Relaxed structures from a DFT study of a Ge vacancy near the interface of pseudomorphic Si0.75Ge0.25 on Si(001)

They can include metastable forms and reference structures, such as a clean host or a free molecule. Learned potentials proposed many of the starting structures, and made any amorphous part.

A periodic cell (Ge29Si210), relaxed in r2SCAN:
239
Lattice="12.174 0 0 0 12.174 0 0 0 32.9198" pbc="T T T"
Si 7.912 0.607 0.684
Si 11.562 1.862 0.691
Si 3.036 3.042 0.709
Si 6.677 4.295 0.688
Ge 10.34 5.481 0.713
Si 1.825 6.692 0.707
Si 5.467 7.933 0.702
Ge 9.119 9.142 0.71
Ge 0.626 10.317 0.689
Si 4.266 11.574 0.711
Ge 0.011 0.033 2.087
Si 3.659 1.225 2.078
Ge 7.308 2.451 2.081
Si 10.966 3.64 2.106
Si 2.404 4.86 2.062
Si 6.103 6.117 2.054
Si 9.746 7.316 2.117
Si 1.227 8.489 2.107
Si 4.854 9.747 2.082
Si 8.472 10.986 2.082
Ge 4.247 5.506 3.439
Si 7.906 6.72 3.438
Si 1.864 0.619 3.465
Si 5.469 1.805 3.462
Si 9.159 3.037 3.477
Si 0.6 4.283 3.461
Si 11.575 7.902 3.474
Si 3.039 9.143 3.463
Si 6.668 10.361 3.454
Ge 10.303 11.577 3.493
Si 6.09 0.007 4.837
Si 3.613 7.329 4.843
Si 7.289 8.53 4.789
Si 10.966 9.718 4.826
Si 2.469 10.983 4.82
Si 9.716 1.25 4.893
Ge 1.208 2.441 4.868
Ge 4.867 3.635 4.875
Ge 8.529 4.887 4.852
Si 0.002 6.088 4.856
Si 7.884 0.645 6.228
Si 1.822 6.693 6.223
Ge 5.48 7.896 6.211
Ge 9.123 9.101 6.203
Ge 0.618 10.376 6.208
Si 4.268 11.614 6.199
Si 11.531 1.834 6.267
Si 3.031 3.052 6.282
Si 6.705 4.261 6.262
Si 10.376 5.481 6.251
Si 12.168 0.027 7.631
Si 3.662 1.221 7.612
Si 7.293 2.446 7.62
Si 10.953 3.663 7.631
Si 2.43 4.883 7.617
Si 6.089 6.064 7.626
Si 9.713 7.272 7.612
Si 1.212 8.518 7.573
Ge 4.884 9.792 7.617
Ge 8.532 10.989 7.633
Si 1.838 0.608 8.964
Si 5.47 1.858 8.989
Si 9.117 3.043 8.989
Si 0.611 4.276 8.99
Si 4.266 5.451 8.982
Si 7.91 6.663 8.986
Ge 11.546 7.96 8.976
Ge 3 9.148 9.008
Si 6.706 10.366 9.033
Si 10.378 11.593 9.033
Si 1.26 2.429 10.308
Si 0.003 6.118 10.332
Ge 6.11 0.047 10.409
Si 9.734 1.241 10.369
Si 4.863 3.659 10.383
Si 8.489 4.846 10.359
Ge 3.653 7.26 10.406
Ge 7.313 8.503 10.405
Si 10.953 9.784 10.426
Si 2.374 10.987 10.389
Ge 11.613 1.833 11.729
Si 3.008 3.079 11.733
Ge 10.352 5.49 11.722
Si 7.972 0.645 11.8
Si 6.687 4.265 11.761
Si 1.771 6.67 11.766
Si 5.472 7.875 11.809
Si 9.15 9.148 11.802
Si 0.606 10.358 11.801
Ge 4.2 11.611 11.793
Si 7.45 2.508 13.134
Si 2.11 4.776 13.103
Si 9.687 7.286 13.146
Si 1.209 8.499 13.132
Si 0.035 0.017 13.173
Si 3.614 1.313 13.161
Ge 11.386 3.797 13.175
Si 5.978 6.031 13.167
Ge 4.857 9.727 13.191
Si 8.546 10.973 13.159
Ge 5.534 1.891 14.512
Si 9.337 3.131 14.498
Si 4.034 5.444 14.49
Si 7.852 6.664 14.517
Ge 11.602 7.703 14.542
Si 6.729 10.367 14.545
Si 10.398 11.505 14.516
Si 1.763 0.848 14.564
Si 2.968 9.177 14.552
Si 6.09 0.009 15.902
Ge 9.776 1.218 15.89
Si 4.822 3.715 15.903
Si 8.547 4.868 15.89
Ge 0.146 5.649 15.946
Si 3.596 7.318 15.888
Si 7.304 8.512 15.884
Si 10.985 9.655 15.902
Si 2.383 11.081 15.88
Si 1.104 2.775 15.962
Si 6.689 4.28 17.238
Si 5.46 7.913 17.231
Si 4.241 11.588 17.245
Si 7.9 0.618 17.27
Si 11.583 1.871 17.318
Si 3.024 3.088 17.293
Si 10.342 5.439 17.307
Si 1.846 6.67 17.314
Si 9.134 9.114 17.254
Si 0.604 10.364 17.256
Si 0.003 0.007 18.637
Si 3.634 1.228 18.623
Si 7.284 2.451 18.618
Si 6.094 6.103 18.615
Si 9.755 7.306 18.631
Si 1.21 8.531 18.623
Si 4.853 9.745 18.598
Si 8.521 10.955 18.613
Si 10.912 3.644 18.701
Si 2.472 4.888 18.699
Si 1.824 0.612 20
Si 5.464 1.837 19.985
Si 9.087 3.038 20.029
Si 0.604 4.272 20.012
Si 4.299 5.491 20.027
Si 7.917 6.705 19.984
Si 11.568 7.927 19.996
Si 3.043 9.134 19.982
Si 6.685 10.35 19.967
Si 10.337 11.575 19.986
Si 6.08 0.001 21.339
Si 7.3 8.533 21.344
Si 9.72 1.211 21.367
Si 1.212 2.44 21.362
Si 4.88 3.654 21.372
Si 8.505 4.883 21.367
Si -0.001 6.101 21.365
Si 3.659 7.321 21.362
Si 10.952 9.752 21.354
Si 2.435 10.957 21.354
Si 7.897 0.603 22.721
Si 11.555 1.83 22.717
Si 3.041 3.051 22.72
Si 6.695 4.267 22.738
Si 10.342 5.489 22.718
Si 1.829 6.708 22.719
Si 5.482 7.928 22.721
Si 9.123 9.141 22.712
Si 0.605 10.357 22.715
Si 4.261 11.57 22.712
Si 12.169 0.007 24.079
Si 3.651 1.223 24.077
Si 7.304 2.434 24.085
Si 10.951 3.66 24.078
Si 2.432 4.879 24.079
Si 6.081 6.098 24.085
Si 9.732 7.314 24.077
Si 1.214 8.532 24.08
Si 4.87 9.751 24.082
Si 8.513 10.958 24.085
Si 1.823 0.618 25.438
Si 5.474 1.831 25.442
Si 9.129 3.046 25.444
Si 0.604 4.27 25.439
Si 4.255 5.488 25.443
Si 7.91 6.703 25.443
Si 11.56 7.922 25.439
Si 3.041 9.142 25.439
Si 6.691 10.353 25.449
Si 10.343 11.572 25.442
Si 6.082 0.007 26.806
Si 9.738 1.224 26.808
Si 1.215 2.445 26.801
Si 4.866 3.659 26.8
Si 8.516 4.873 26.802
Si 12.168 6.095 26.802
Si 3.646 7.315 26.8
Si 7.302 8.526 26.806
Si 10.953 9.747 26.803
Si 2.432 10.968 26.801
Si 7.908 0.616 28.166
Si 11.566 1.836 28.167
Si 3.042 3.053 28.163
Si 6.689 4.265 28.164
Si 10.342 5.481 28.163
Si 1.822 6.707 28.161
Si 5.473 7.917 28.16
Si 9.127 9.139 28.166
Si 0.607 10.357 28.162
Si 4.255 11.574 28.167
Si 0.003 0.009 29.524
Si 3.649 1.229 29.529
Si 7.296 2.439 29.529
Si 10.954 3.661 29.532
Si 2.433 4.881 29.523
Si 6.075 6.09 29.523
Si 9.731 7.307 29.521
Si 1.217 8.532 29.524
Si 4.868 9.743 29.519
Si 8.518 10.967 29.528
Si 1.825 0.618 30.891
Si 5.471 1.835 30.898
Si 9.122 3.047 30.889
Si 0.613 4.272 30.888
Si 4.252 5.487 30.894
Si 7.899 6.703 30.88
Si 11.56 7.915 30.875
Si 3.049 9.133 30.885
Si 6.688 10.357 30.884
Si 10.349 11.581 30.883
Si 8.492 4.873 32.236
Si 0.015 6.104 32.244
Si 7.273 8.522 32.239
Si 10.951 9.742 32.218
Si 2.469 10.968 32.238
Si 6.084 0.005 32.255
Si 9.741 1.226 32.257
Si 1.217 2.446 32.253
Si 4.854 3.662 32.261
Si 3.646 7.312 32.263

A periodic cell (Ge29Si210), relaxed in r2SCAN:
239
Lattice="12.174 0 0 0 12.174 0 0 0 32.9198" pbc="T T T"
Si 7.914 0.605 0.695
Si 11.562 1.86 0.696
Si 3.038 3.037 0.716
Si 6.68 4.293 0.701
Ge 10.342 5.482 0.719
Si 1.83 6.691 0.712
Si 5.47 7.932 0.713
Ge 9.119 9.142 0.719
Ge 0.628 10.315 0.694
Si 4.27 11.571 0.721
Ge 0.012 0.031 2.095
Si 3.659 1.22 2.092
Ge 7.307 2.447 2.098
Si 10.967 3.64 2.113
Si 2.409 4.857 2.069
Si 6.109 6.119 2.071
Si 9.751 7.317 2.13
Si 1.232 8.488 2.116
Si 4.86 9.745 2.1
Si 8.473 10.985 2.101
Si 1.862 0.615 3.48
Si 5.467 1.798 3.485
Si 9.162 3.039 3.492
Si 0.603 4.282 3.469
Ge 4.251 5.501 3.453
Si 7.915 6.724 3.461
Si 11.582 7.903 3.488
Si 3.041 9.141 3.481
Si 6.672 10.36 3.484
Ge 10.309 11.575 3.511
Si 7.306 8.533 4.827
Si 10.979 9.718 4.849
Si 2.462 10.979 4.844
Si 6.082 0.003 4.875
Si 9.722 1.253 4.91
Ge 1.21 2.442 4.881
Ge 4.87 3.631 4.898
Ge 8.534 4.888 4.875
Si 0.007 6.085 4.869
Si 3.615 7.324 4.859
Si 7.891 0.651 6.248
Si 1.823 6.687 6.244
Ge 5.482 7.888 6.23
Ge 9.152 9.103 6.245
Si 4.247 11.609 6.239
Si 11.537 1.837 6.288
Si 3.028 3.055 6.303
Si 6.708 4.261 6.289
Si 10.387 5.475 6.272
Ge 0.621 10.373 6.253
Si 3.648 1.233 7.649
Si 7.311 2.449 7.65
Si 2.423 4.881 7.646
Si 1.208 8.497 7.611
Ge 4.864 9.769 7.641
Si 0.004 0.044 7.668
Si 10.967 3.662 7.662
Si 6.079 6.059 7.658
Si 9.735 7.256 7.651
Ge 8.559 11.01 7.662
Si 1.827 0.639 9.029
Si 5.477 1.859 9.001
Si 9.14 3.047 9.028
Si 0.616 4.273 9.038
Si 4.251 5.444 9.019
Si 7.912 6.656 9.001
Ge 11.566 7.917 9.047
Si 6.71 10.363 9.008
Ge 2.988 9.099 9.065
Si 10.402 11.636 9.091
Ge 6.137 0.034 10.383
Si 1.258 2.47 10.413
Si 4.867 3.65 10.402
Si 8.494 4.851 10.385
Si 0.024 6.068 10.444
Ge 7.291 8.511 10.38
Si 10.953 9.782 10.431
Si 2.381 10.98 10.392
Si 9.787 1.3 10.469
Ge 3.603 7.196 10.509
Si 7.966 0.657 11.8
Si 3.061 3.046 11.802
Si 6.687 4.265 11.757
Ge 10.314 5.526 11.793
Si 5.482 7.86 11.806
Si 9.108 9.197 11.769
Si 0.61 10.351 11.789
Ge 4.248 11.557 11.757
Ge 11.642 1.963 11.924
Si 1.756 6.523 11.967
Si 3.655 1.211 13.133
Si 7.347 2.482 13.125
Si 9.65 7.384 13.123
Si 1.214 8.501 13.14
Si 6.074 6.052 13.157
Ge 4.878 9.702 13.185
Si 8.528 10.995 13.155
Si 0.036 12.172 13.184
Si 2.347 4.625 13.402
Ge 11.099 3.933 13.489
Si 1.862 0.627 14.523
Ge 5.503 1.843 14.522
Si 4.246 5.443 14.531
Si 7.879 6.706 14.525
Ge 11.509 7.933 14.501
Si 3.005 9.109 14.54
Si 6.728 10.366 14.542
Si 10.363 11.571 14.507
Si 9.105 3.123 14.551
Si 1.355 2.638 15.637
Ge 12.049 5.826 15.625
Ge 9.754 1.258 15.886
Si 4.896 3.68 15.931
Si 8.461 4.899 15.924
Si 3.623 7.273 15.876
Si 7.286 8.526 15.891
Si 10.929 9.775 15.912
Si 2.44 10.959 15.887
Si 6.106 12.166 15.909
Si 11.687 1.963 17.11
Si 1.753 6.578 17.118
Si 3.05 3.047 17.218
Si 10.305 5.474 17.242
Si 5.45 7.911 17.242
Si 0.605 10.364 17.237
Si 4.265 11.558 17.248
Si 7.909 0.615 17.28
Si 6.683 4.278 17.298
Si 9.109 9.14 17.258
Si 0.031 0.08 18.531
Si 1.18 8.46 18.521
Si 3.651 1.218 18.592
Si 7.306 2.443 18.631
Si 10.965 3.661 18.584
Si 2.419 4.86 18.584
Si 6.067 6.106 18.631
Si 9.733 7.315 18.603
Si 4.859 9.732 18.611
Si 8.514 10.964 18.627
Si 3.008 9.096 19.922
Si 10.373 11.61 19.925
Si 1.825 0.622 19.955
Si 5.468 1.835 19.971
Si 9.148 3.041 19.966
Si 0.602 4.269 19.962
Si 4.234 5.487 19.967
Si 7.909 6.704 19.973
Si 11.563 7.914 19.953
Si 6.684 10.348 19.98
Si 6.074 0.005 21.333
Si 9.742 1.22 21.332
Si 1.212 2.443 21.327
Si 4.856 3.66 21.33
Si 8.527 4.872 21.325
Si 12.171 6.094 21.329
Si 3.634 7.309 21.33
Si 7.303 8.527 21.34
Si 10.969 9.766 21.296
Si 2.415 10.941 21.296
Si 7.909 0.611 22.69
Si 11.565 1.832 22.697
Si 3.034 3.049 22.696
Si 6.693 4.265 22.685
Si 10.347 5.487 22.694
Si 1.816 6.703 22.7
Si 5.468 7.916 22.691
Si 9.141 9.151 22.677
Si 0.604 10.355 22.687
Si 4.241 11.557 22.677
Si 3.64 1.213 24.049
Si 9.742 7.32 24.049
Si 12.171 0.005 24.059
Si 7.3 2.438 24.053
Si 10.954 3.66 24.06
Si 2.428 4.875 24.061
Si 6.083 6.09 24.053
Si 1.21 8.531 24.059
Si 4.861 9.743 24.054
Si 8.521 10.963 24.057
Si 1.821 0.614 25.425
Si 5.471 1.824 25.412
Si 9.125 3.048 25.421
Si 0.604 4.268 25.428
Si 4.258 5.481 25.421
Si 7.913 6.706 25.414
Si 11.561 7.922 25.426
Si 3.038 9.138 25.422
Si 6.691 10.351 25.417
Si 10.345 11.573 25.425
Si 6.082 0.004 26.784
Si 9.736 1.225 26.791
Si 1.214 2.442 26.792
Si 4.865 3.651 26.781
Si 8.517 4.876 26.783
Si 12.169 6.095 26.792
Si 3.649 7.31 26.784
Si 7.302 8.527 26.784
Si 10.953 9.747 26.792
Si 2.432 10.964 26.79
Si 6.69 4.263 28.148
Si 5.476 7.915 28.147
Si 7.906 0.614 28.152
Si 11.563 1.835 28.158
Si 3.044 3.05 28.154
Si 10.341 5.481 28.153
Si 1.825 6.704 28.153
Si 9.125 9.138 28.154
Si 0.608 10.355 28.154
Si 4.258 11.572 28.155
Si 0.003 0.007 29.52
Si 3.652 1.227 29.524
Si 7.297 2.438 29.52
Si 10.953 3.66 29.528
Si 2.435 4.879 29.518
Si 6.076 6.088 29.514
Si 9.73 7.306 29.516
Si 1.219 8.53 29.52
Si 4.871 9.741 29.512
Si 8.518 10.965 29.521
Si 1.827 0.615 30.889
Si 5.474 1.834 30.897
Si 9.122 3.045 30.887
Si 0.614 4.271 30.886
Si 4.255 5.486 30.893
Si 7.899 6.7 30.878
Si 11.561 7.914 30.873
Si 3.053 9.132 30.884
Si 6.689 10.355 30.883
Si 10.349 11.578 30.881
Si 8.493 4.871 32.24
Si 0.018 6.104 32.246
Si 7.274 8.521 32.242
Si 10.951 9.741 32.221
Si 2.473 10.966 32.241
Si 6.086 0.003 32.259
Si 9.74 1.224 32.259
Si 1.219 2.443 32.255
Si 4.858 3.661 32.266
Si 3.65 7.311 32.266

A periodic cell (Ge29Si210), relaxed in r2SCAN:
239
Lattice="12.174 0 0 0 12.174 0 0 0 32.9198" pbc="T T T"
Si 7.918 0.6 0.693
Si 11.566 1.853 0.699
Si 3.039 3.033 0.716
Si 6.681 4.286 0.695
Ge 10.346 5.475 0.719
Si 1.83 6.685 0.713
Si 5.471 7.926 0.709
Ge 9.124 9.135 0.717
Ge 0.632 10.31 0.696
Si 4.271 11.566 0.719
Ge 0.017 0.025 2.093
Si 3.661 1.216 2.087
Ge 7.311 2.443 2.089
Si 10.97 3.633 2.111
Si 2.406 4.852 2.067
Si 6.106 6.108 2.059
Si 9.753 7.309 2.123
Si 1.232 8.481 2.114
Si 4.859 9.739 2.091
Si 8.477 10.979 2.091
Ge 4.248 5.499 3.442
Si 7.912 6.709 3.439
Si 1.867 0.609 3.476
Si 5.471 1.797 3.468
Si 9.164 3.029 3.483
Si 0.603 4.275 3.468
Si 11.582 7.894 3.482
Si 3.043 9.135 3.472
Si 6.674 10.353 3.463
Ge 10.312 11.565 3.501
Si 6.09 -0.001 4.845
Si 3.616 7.32 4.849
Si 7.298 8.516 4.791
Si 10.974 9.708 4.837
Si 2.469 10.971 4.834
Si 9.724 1.24 4.896
Ge 1.212 2.434 4.877
Ge 4.869 3.629 4.879
Ge 8.534 4.88 4.857
Si 0.005 6.078 4.864
Si 7.892 0.633 6.224
Si 1.825 6.683 6.231
Ge 5.488 7.887 6.21
Ge 9.132 9.075 6.208
Ge 0.621 10.365 6.231
Si 4.266 11.607 6.212
Si 11.535 1.825 6.276
Si 3.034 3.048 6.289
Si 6.706 4.258 6.263
Si 10.38 5.469 6.26
Si 12.168 0.023 7.648
Si 3.66 1.22 7.623
Si 7.305 2.438 7.607
Si 10.958 3.653 7.642
Si 2.437 4.879 7.628
Si 6.095 6.062 7.631
Si 9.722 7.252 7.634
Si 1.211 8.496 7.593
Ge 4.886 9.777 7.616
Ge 8.527 10.964 7.62
Si 1.833 0.623 8.988
Si 5.491 1.845 8.972
Si 9.114 3.036 8.989
Si 0.617 4.269 9
Si 4.277 5.454 8.986
Si 7.911 6.653 9.003
Ge 11.556 7.923 9.014
Ge 3.009 9.128 9.013
Si 6.709 10.347 9.027
Si 10.363 11.564 9.021
Si 9.693 1.204 10.341
Si 1.253 2.45 10.35
Ge 6.107 0.028 10.395
Si 4.907 3.651 10.354
Si 8.5 4.838 10.376
Si 0.033 6.08 10.387
Ge 3.661 7.253 10.432
Ge 7.316 8.502 10.418
Si 10.952 9.768 10.429
Si 2.377 10.977 10.373
Ge 11.551 1.781 11.687
Si 3.085 3.069 11.7
Ge 10.348 5.497 11.749
Si 7.941 0.627 11.806
Si 6.7 4.254 11.774
Si 1.801 6.659 11.815
Si 5.487 7.872 11.831
Si 9.152 9.155 11.816
Si 0.616 10.345 11.78
Ge 4.201 11.582 11.774
Si 0.025 0.003 13.139
Si 3.588 1.28 13.125
Si 2.436 4.81 13.139
Si 1.241 8.524 13.141
Si 7.325 2.452 13.162
Ge 10.997 3.617 13.17
Si 6.076 6.046 13.188
Si 9.712 7.308 13.166
Ge 4.871 9.733 13.205
Si 8.551 10.984 13.182
Si 1.687 1.006 14.48
Ge 5.435 1.865 14.536
Si 0.805 3.781 14.509
Si 4.206 5.491 14.541
Si 7.901 6.68 14.543
Ge 11.605 7.804 14.533
Si 10.414 11.542 14.527
Si 9.138 3.041 14.552
Si 2.972 9.247 14.57
Si 6.737 10.379 14.563
Si 6.14 0.032 15.925
Si 8.455 4.837 15.915
Ge 0.084 5.785 15.889
Si 3.605 7.359 15.898
Si 7.313 8.524 15.902
Si 10.997 9.71 15.917
Si 2.371 11.213 15.861
Ge 9.974 1.27 15.951
Si 4.621 3.635 15.959
Si 8.002 0.641 17.287
Si 11.963 1.959 17.348
Si 2.675 2.951 17.33
Si 6.569 4.232 17.263
Si 10.318 5.406 17.281
Si 1.834 6.663 17.292
Si 5.462 7.928 17.25
Si 9.15 9.126 17.264
Si 0.635 10.404 17.262
Si 4.257 11.62 17.254
Si 7.297 2.445 18.63
Si 6.063 6.092 18.62
Si 9.757 7.287 18.611
Si 1.221 8.535 18.604
Si 4.851 9.762 18.605
Si 8.539 10.959 18.631
Si 0.039 0.026 18.67
Si 3.617 1.234 18.654
Si 10.987 3.64 18.682
Si 2.411 4.858 18.685
Si 5.47 1.837 19.996
Si 9.126 3.035 20.004
Si 4.266 5.468 20.011
Si 7.914 6.692 19.97
Si 11.57 7.928 19.981
Si 3.043 9.128 19.985
Si 6.687 10.357 19.973
Si 10.352 11.586 19.999
Si 1.846 0.581 20.059
Si 0.593 4.304 20.066
Si 7.302 8.524 21.335
Si 6.08 0 21.35
Si 9.729 1.219 21.372
Si 1.218 2.44 21.378
Si 4.879 3.653 21.373
Si 8.525 4.879 21.352
Si 12.168 6.131 21.395
Si 3.649 7.306 21.356
Si 10.96 9.749 21.351
Si 2.446 10.929 21.392
Si 7.902 0.606 22.724
Si 11.561 1.832 22.73
Si 3.047 3.048 22.733
Si 6.707 4.264 22.726
Si 10.338 5.496 22.731
Si 1.832 6.714 22.738
Si 5.482 7.914 22.711
Si 9.126 9.137 22.707
Si 0.604 10.342 22.733
Si 4.272 11.558 22.733
Si 12.171 0.003 24.088
Si 3.655 1.217 24.087
Si 7.306 2.435 24.087
Si 10.953 3.662 24.086
Si 2.436 4.877 24.089
Si 6.089 6.093 24.082
Si 9.729 7.318 24.087
Si 1.217 8.529 24.103
Si 4.881 9.734 24.088
Si 8.52 10.955 24.083
Si 1.826 0.613 25.447
Si 5.479 1.828 25.448
Si 9.131 3.045 25.449
Si 0.608 4.268 25.447
Si 4.264 5.483 25.446
Si 10.345 11.567 25.448
Si 7.91 6.702 25.45
Si 11.559 7.916 25.452
Si 3.049 9.138 25.451
Si 6.7 10.345 25.452
Si 6.088 0.001 26.808
Si 9.74 1.22 26.812
Si 1.218 2.441 26.808
Si 4.871 3.655 26.807
Si 8.518 4.87 26.808
Si 12.17 6.09 26.812
Si 3.654 7.308 26.807
Si 7.307 8.523 26.816
Si 10.956 9.743 26.812
Si 2.439 10.964 26.81
Si 7.911 0.61 28.171
Si 11.568 1.831 28.172
Si 3.046 3.048 28.169
Si 6.693 4.26 28.172
Si 10.344 5.475 28.171
Si 1.827 6.701 28.168
Si 5.479 7.913 28.169
Si 9.132 9.134 28.176
Si 0.612 10.352 28.168
Si 4.262 11.571 28.173
Si 0.007 0.004 29.53
Si 3.654 1.225 29.535
Si 7.3 2.433 29.535
Si 10.957 3.654 29.539
Si 2.437 4.875 29.529
Si 6.08 6.085 29.532
Si 9.735 7.301 29.53
Si 1.222 8.527 29.53
Si 4.873 9.739 29.527
Si 8.522 10.962 29.536
Si 1.83 0.611 30.896
Si 5.476 1.829 30.905
Si 9.126 3.04 30.896
Si 0.617 4.266 30.894
Si 4.256 5.481 30.901
Si 7.904 6.697 30.888
Si 11.566 7.909 30.881
Si 3.054 9.127 30.892
Si 6.693 10.351 30.892
Si 10.354 11.575 30.889
Si 8.497 4.867 32.243
Si 0.02 6.098 32.249
Si 7.277 8.517 32.246
Si 10.956 9.736 32.225
Si 2.474 10.962 32.244
Si 6.088 -0.001 32.263
Si 9.745 1.219 32.264
Si 1.221 2.439 32.259
Si 4.857 3.655 32.268
Si 3.65 7.305 32.27

A periodic cell (Ge29Si210, charge +1, net moment 1 μB), relaxed in r2SCAN:
239
Lattice="12.174 0 0 0 12.174 0 0 0 32.9198" pbc="T T T"
Si 7.917 0.6 0.694
Si 11.566 1.854 0.699
Si 3.039 3.032 0.717
Si 6.681 4.286 0.696
Ge 10.345 5.475 0.718
Si 1.83 6.685 0.713
Si 5.471 7.926 0.71
Ge 9.123 9.135 0.718
Ge 0.632 10.309 0.696
Si 4.271 11.565 0.72
Ge 0.018 0.025 2.093
Si 3.662 1.216 2.088
Ge 7.313 2.444 2.091
Si 10.971 3.635 2.111
Si 2.409 4.853 2.068
Si 6.108 6.11 2.062
Si 9.754 7.31 2.124
Si 1.234 8.481 2.115
Si 4.861 9.739 2.093
Si 8.478 10.979 2.093
Ge 4.252 5.498 3.445
Si 7.916 6.711 3.444
Si 1.868 0.608 3.476
Si 5.473 1.796 3.471
Si 9.167 3.031 3.484
Si 0.607 4.276 3.468
Si 11.584 7.895 3.483
Si 3.047 9.134 3.475
Si 6.677 10.353 3.467
Ge 10.314 11.566 3.502
Si 6.093 -0.001 4.849
Si 7.303 8.519 4.799
Si 10.978 9.709 4.84
Si 2.472 10.97 4.835
Si 9.729 1.243 4.897
Ge 1.216 2.435 4.875
Ge 4.874 3.629 4.882
Ge 8.54 4.883 4.862
Si 0.01 6.081 4.865
Si 3.621 7.319 4.854
Si 7.898 0.637 6.226
Si 1.83 6.683 6.236
Ge 5.495 7.883 6.218
Ge 9.141 9.079 6.216
Ge 0.627 10.363 6.234
Si 4.268 11.606 6.215
Si 11.541 1.826 6.276
Si 3.038 3.047 6.289
Si 6.713 4.256 6.267
Si 10.39 5.471 6.263
Si 0.005 0.025 7.648
Si 3.664 1.221 7.625
Si 7.313 2.44 7.615
Si 10.968 3.654 7.644
Si 2.441 4.878 7.63
Si 6.104 6.056 7.64
Si 9.735 7.254 7.64
Si 1.217 8.497 7.602
Ge 4.888 9.776 7.621
Ge 8.537 10.975 7.625
Si 1.841 0.625 8.993
Si 5.494 1.849 8.975
Si 9.131 3.034 8.994
Si 0.625 4.265 9.005
Si 4.278 5.451 8.989
Si 7.929 6.645 9.007
Ge 11.569 7.919 9.03
Ge 3.013 9.127 9.027
Si 6.715 10.353 9.023
Si 10.382 11.569 9.027
Ge 6.112 0.033 10.394
Si 9.717 1.209 10.353
Si 1.263 2.451 10.359
Si 4.902 3.652 10.36
Si 8.523 4.83 10.387
Si 0.045 6.069 10.404
Ge 3.664 7.246 10.441
Ge 7.326 8.504 10.399
Si 10.963 9.773 10.437
Si 2.382 10.985 10.386
Ge 11.58 1.784 11.716
Si 3.085 3.069 11.72
Si 7.958 0.622 11.794
Si 6.705 4.258 11.759
Ge 10.375 5.476 11.782
Si 1.81 6.645 11.837
Si 5.502 7.882 11.81
Si 9.156 9.148 11.801
Si 0.625 10.351 11.798
Ge 4.211 11.587 11.782
Si 3.598 1.287 13.148
Si 7.341 2.454 13.128
Si 1.249 8.521 13.146
Si 0.022 0.006 13.177
Ge 11.04 3.596 13.236
Si 2.455 4.8 13.183
Si 6.106 6.068 13.161
Si 9.722 7.31 13.159
Ge 4.877 9.731 13.196
Si 8.543 10.968 13.163
Si 1.732 0.929 14.531
Ge 5.479 1.856 14.517
Si 9.125 3.045 14.543
Si 4.256 5.525 14.517
Si 7.915 6.692 14.534
Ge 11.602 7.824 14.529
Si 10.385 11.521 14.521
Si 0.852 3.817 14.636
Si 2.987 9.227 14.563
Si 6.736 10.37 14.555
Si 6.097 0.008 15.916
Ge 9.789 1.208 15.918
Si 4.809 3.7 15.9
Si 8.501 4.861 15.902
Ge 0.088 5.841 15.909
Si 3.631 7.362 15.896
Si 7.316 8.525 15.898
Si 10.976 9.708 15.92
Si 2.369 11.157 15.877
Si 4.242 11.593 17.25
Si 7.908 0.603 17.301
Si 11.63 1.854 17.326
Si 2.998 3.085 17.272
Si 6.665 4.268 17.276
Si 10.33 5.43 17.282
Si 1.851 6.7 17.286
Si 5.473 7.935 17.251
Si 9.137 9.123 17.269
Si 0.611 10.388 17.259
Si 3.607 1.238 18.604
Si 7.287 2.442 18.633
Si 6.071 6.104 18.622
Si 9.748 7.294 18.619
Si 1.213 8.544 18.613
Si 4.851 9.757 18.614
Si 8.518 10.947 18.641
Si 12.172 0.008 18.653
Si 10.943 3.642 18.667
Si 2.409 4.881 18.651
Si 1.821 0.612 20.01
Si 5.456 1.846 19.986
Si 9.108 3.036 20.017
Si 0.592 4.274 20.021
Si 4.27 5.475 20.002
Si 7.911 6.698 19.984
Si 11.564 7.922 19.983
Si 3.036 9.136 19.986
Si 6.677 10.351 19.988
Si 10.333 11.57 20.006
Si 6.066 0.005 21.345
Si 7.293 8.524 21.348
Si 9.723 1.215 21.371
Si 1.208 2.44 21.367
Si 4.86 3.655 21.367
Si 8.507 4.878 21.36
Si 12.165 6.107 21.366
Si 3.636 7.31 21.352
Si 10.949 9.74 21.358
Si 2.432 10.956 21.362
Si 7.892 0.61 22.721
Si 11.555 1.83 22.726
Si 3.034 3.048 22.728
Si 6.69 4.264 22.729
Si 10.337 5.487 22.72
Si 1.819 6.704 22.726
Si 5.471 7.91 22.713
Si 9.118 9.133 22.716
Si 0.6 10.351 22.719
Si 4.254 11.567 22.722
Si 12.165 0.003 24.084
Si 3.645 1.22 24.085
Si 7.295 2.435 24.086
Si 10.947 3.66 24.083
Si 2.426 4.876 24.086
Si 6.075 6.091 24.085
Si 9.727 7.309 24.083
Si 1.21 8.529 24.086
Si 4.864 9.739 24.078
Si 8.508 10.957 24.081
Si 1.819 0.613 25.445
Si 5.47 1.827 25.447
Si 9.124 3.044 25.446
Si 0.601 4.267 25.446
Si 4.253 5.481 25.448
Si 7.906 6.697 25.446
Si 11.556 7.917 25.445
Si 3.038 9.135 25.444
Si 6.687 10.344 25.445
Si 10.338 11.569 25.444
Si 6.079 -0.001 26.806
Si 9.733 1.22 26.81
Si 1.212 2.44 26.808
Si 4.863 3.654 26.807
Si 8.512 4.868 26.808
Si 12.165 6.092 26.809
Si 3.645 7.309 26.805
Si 7.299 8.522 26.808
Si 10.949 9.743 26.807
Si 2.431 10.962 26.806
Si 7.905 0.608 28.168
Si 11.563 1.831 28.172
Si 3.04 3.047 28.17
Si 6.688 4.259 28.171
Si 10.34 5.476 28.169
Si 1.822 6.701 28.168
Si 5.474 7.911 28.166
Si 9.126 9.133 28.171
Si 0.606 10.351 28.166
Si 4.255 11.568 28.172
Si 0.002 0.003 29.529
Si 3.649 1.223 29.535
Si 7.295 2.432 29.534
Si 10.953 3.655 29.538
Si 2.433 4.875 29.529
Si 6.076 6.085 29.53
Si 9.73 7.303 29.527
Si 1.217 8.527 29.529
Si 4.869 9.738 29.525
Si 8.518 10.961 29.533
Si 1.827 0.61 30.896
Si 5.473 1.828 30.905
Si 9.123 3.04 30.895
Si 0.614 4.265 30.894
Si 4.254 5.481 30.901
Si 7.901 6.697 30.887
Si 11.562 7.909 30.88
Si 3.051 9.127 30.891
Si 6.69 10.351 30.891
Si 10.351 11.574 30.888
Si 8.495 4.867 32.243
Si 0.018 6.099 32.249
Si 7.276 8.517 32.246
Si 10.954 9.737 32.225
Si 2.473 10.962 32.244
Si 6.087 -0.001 32.264
Si 9.743 1.22 32.264
Si 1.22 2.439 32.259
Si 4.856 3.655 32.269
Si 3.649 7.306 32.27
